Relaxed crystal structures

AgTi3Se6 (R-3), relaxed in PBEsol:
{"group": "R-3", "cell": {"a": 6.1, "c": 19.476}, "sites": [["Ag", "3a", 0, 0, 0], ["Ti", "3b", 0, 0, 0.5], ["Ti", "6c", 0, 0, 0.1632], ["Se", "18f", 0.0027, 0.3467, 0.9123]]}
